Relaxed structures from a DFT study of cleavage through a sheet of Os on Al sites in the (111) plane of Al (Fm-3m); 3.63 Os per nm² or 1 per 4 primitive cells of the plane, neutral cell, cut between atomic planes 2.30 Å apart

They can include metastable forms, forms that only their symmetry keeps from distorting, and reference structures, such as a clean host or a free molecule. Many lattices were held, and may come from another functional. Learned potentials proposed many of the starting structures, and made any amorphous part.

A slab (27 Al and 1 Os atoms), relaxed in r2SCAN with the first 4 atoms held:
28
Lattice="5.6401 0 0 2.82 4.8844 0 0 0 26.3" pbc="T T F"
Al 1.409 0.812 13.158
Al 4.229 0.812 13.158
Al 2.819 3.255 13.158
Al 5.639 3.255 13.158
Al 1.409 0.812 6.206
Al 4.229 0.815 6.211
Al 2.821 3.253 6.211
Al 5.636 3.253 6.211
Al 2.819 1.626 8.528
Al 5.639 1.626 8.528
Al 4.229 4.069 8.528
Al 7.049 4.069 8.533
Al 0.003 0.001 10.839
Al 2.814 0.001 10.839
Al 1.409 2.435 10.839
Al 4.229 2.441 10.829
Al 7.049 4.069 15.445
Al 2.806 1.619 15.46
Al 5.651 1.619 15.46
Al 4.229 4.083 15.46
Al 4.229 2.441 17.662
Al 0.005 0.002 17.776
Al 2.813 0.002 17.776
Al 1.409 2.433 17.776
Os 1.409 0.812 19.738
Al 4.229 0.836 20.051
Al 2.839 3.243 20.051
Al 5.618 3.243 20.051

A periodic cell of the crystal with a sheet of the guest (Al27Os), relaxed in r2SCAN with its height free:
{"group": "R-3m", "cell": {"a": 5.64, "c": 47.726}, "sites": [["Al", "6c", 0, 0, 0.1424], ["Al", "6c", 0, 0, 0.2855], ["Al", "6c", 0, 0, 0.4281], ["Al", "9e", 0, 0.5, 0], ["Al", "18h", 0.0008, 0.5004, 0.8573], ["Al", "18h", 0.0019, 0.5009, 0.5725], ["Al", "18h", 0.0028, 0.5014, 0.7123], ["Os", "3a", 0, 0, 0]]}
